Relaxed surfaces of Ti7C8Nb2Si2 (P-3m1)

Miller indices refer to the conventional cell with roughly a = 3.1 Å, c = 26.2 Å. A slab's termination, or an adsorbate's site, needn't be the most stable one. Unless it was free, the lattice is the bulk crystal's, which may come from another functional.

A (0001) slab (16 C, 4 Nb, 4 Si and 14 Ti atoms), relaxed in r2SCAN:
38
Lattice="3.0718 0 0 0 5.3205 0 0 0 38.7239" pbc="T T F"
Si 1.536 3.045 7.188
Si 0 4.992 7.33
Nb 0 1.752 9.261
Nb 1.536 4.423 9.472
C 1.536 0.908 10.57
C 0 3.512 10.627
Ti 0 0.008 11.909
Ti 1.536 2.639 11.89
C 0 1.765 13.115
C 1.536 4.433 13.123
Ti 1.536 0.884 14.38
Ti 0 3.545 14.373
C 1.536 2.657 15.617
C 0 5.319 15.619
Ti 0 1.773 16.867
Ti 1.536 4.432 16.867
C 1.536 0.885 18.115
C 0 3.547 18.114
Ti 0 0 19.362
Ti 1.536 2.66 19.362
C 0 1.775 20.609
C 1.536 4.434 20.61
Ti 1.536 0.887 21.857
Ti 0 3.548 21.857
C 0 0.003 23.107
C 1.536 2.662 23.105
Ti 0 1.777 24.344
Ti 1.536 4.435 24.351
C 1.536 0.895 25.608
C 0 3.548 25.601
Ti 0 0.021 26.834
Ti 1.536 2.653 26.815
C 1.536 4.468 28.097
C 0 1.752 28.153
Nb 0 3.558 29.252
Nb 1.536 0.908 29.463
Si 1.536 2.989 31.394
Si 0 4.935 31.536

A (0001) slab with Si2 beyond the crystal's formula (16 C, 4 Nb, 6 Si and 14 Ti atoms), relaxed in r2SCAN:
40
Lattice="3.0718 0 0 0 5.3205 0 0 0 43.3641" pbc="T T F"
Si 0 3.745 7.712
Si 1.536 3.002 9.547
Si 0 5.121 9.679
Nb 0 1.746 11.598
Nb 1.536 4.435 11.759
C 1.536 0.904 12.912
C 0 3.519 12.938
Ti 0 0.007 14.219
Ti 1.536 2.643 14.209
C 0 1.768 15.435
C 1.536 4.432 15.442
Ti 1.536 0.883 16.701
Ti 0 3.546 16.692
C 1.536 2.657 17.937
C 0 5.319 17.937
Ti 0 1.773 19.187
Ti 1.536 4.432 19.189
C 1.536 0.886 20.434
C 0 3.546 20.433
Ti 0 0 21.682
Ti 1.536 2.66 21.682
C 0 1.774 22.931
C 1.536 4.435 22.93
Ti 1.536 0.889 24.175
Ti 0 3.547 24.177
C 0 0.002 25.427
C 1.536 2.663 25.427
Ti 0 1.775 26.672
Ti 1.536 4.438 26.663
C 1.536 0.889 27.922
C 0 3.552 27.929
Ti 0 5.313 29.145
Ti 1.536 2.677 29.155
C 0 1.802 30.426
C 1.536 4.416 30.452
Nb 1.536 0.886 31.605
Nb 0 3.575 31.766
Si 0 0.2 33.685
Si 1.536 2.318 33.817
Si 0 1.575 35.652

A (0001) slab with Si4 beyond the crystal's formula (16 C, 4 Nb, 8 Si and 14 Ti atoms), relaxed in r2SCAN:
42
Lattice="3.0718 0 0 0 5.3205 0 0 0 43.3641" pbc="T T F"
Si 1.536 2.888 7.256
Si 0 4.956 7.3
Si 1.536 2.733 9.636
Si 0 5.241 9.668
Nb 0 1.776 11.662
Nb 1.536 4.434 11.697
C 1.536 0.893 12.919
C 0 3.541 12.933
Ti 0 0.001 14.213
Ti 1.536 2.657 14.211
C 0 1.773 15.439
C 1.536 4.434 15.44
Ti 1.536 0.886 16.696
Ti 0 3.547 16.695
C 0 0 17.937
C 1.536 2.66 17.937
Ti 0 1.773 19.187
Ti 1.536 4.433 19.188
C 1.536 0.887 20.434
C 0 3.547 20.434
Ti 0 0 21.682
Ti 1.536 2.66 21.682
C 0 1.774 22.93
C 1.536 4.434 22.93
Ti 1.536 0.887 24.176
Ti 0 3.547 24.177
C 0 0 25.427
C 1.536 2.66 25.427
Ti 0 1.774 26.669
Ti 1.536 4.435 26.668
C 1.536 0.886 27.924
C 0 3.548 27.925
Ti 1.536 2.663 29.153
Ti 0 5.319 29.151
C 0 1.779 30.431
C 1.536 4.428 30.445
Nb 1.536 0.887 31.667
Nb 0 3.545 31.702
Si 0 0.079 33.696
Si 1.536 2.588 33.728
Si 0 0.365 36.064
Si 1.536 2.433 36.108
